Relaxed structures: Fm-3m LaSb(100) on R-3m BaSiF6(11-20)

4 cells of LaSb(100) on 3 of BaSiF6(11-20), with [011] along [1-10-1]; the film is strained by +3.0% and −2.7% in the plane and +0.2% along its normal. The learned potential PET-MAD placed the film on the substrate, for up to three pairs of terminations. DFT then relaxed up to 6 Å on each side of the interface, with the rest of the substrate held and the rest of the film rigid, and the same atoms of each slab alone.

The strained slab of Fm-3m LaSb(100) alone (16 La and 16 Sb atoms), relaxed in r2SCAN+rVV10:
32
Lattice="4.7223 0 0 0.7502 18.1481 0 0 0 23.04" pbc="T T F"
Sb 1.601 0.744 6.587
Sb 1.789 5.281 6.587
Sb 1.976 9.818 6.587
Sb 2.164 14.355 6.587
La 4.059 3.014 6.718
La 4.247 7.551 6.718
La 4.434 12.088 6.718
La 4.621 16.625 6.718
La 1.605 0.741 9.864
Sb 4.059 3.009 9.904
La 1.793 5.278 9.864
Sb 4.247 7.546 9.903
La 1.98 9.815 9.864
Sb 4.434 12.083 9.903
La 2.168 14.352 9.863
Sb 4.622 16.62 9.904
Sb 1.601 0.73 13.131
Sb 1.789 5.267 13.131
Sb 1.976 9.804 13.131
Sb 2.164 14.341 13.131
La 4.068 3.006 13.164
La 4.256 7.543 13.164
La 4.443 12.08 13.164
La 4.631 16.617 13.164
La 1.607 0.74 16.292
La 1.794 5.277 16.292
La 1.982 9.814 16.292
La 2.17 14.351 16.292
Sb 4.058 3.005 16.453
Sb 4.245 7.542 16.453
Sb 4.433 12.079 16.453
Sb 4.62 16.616 16.453
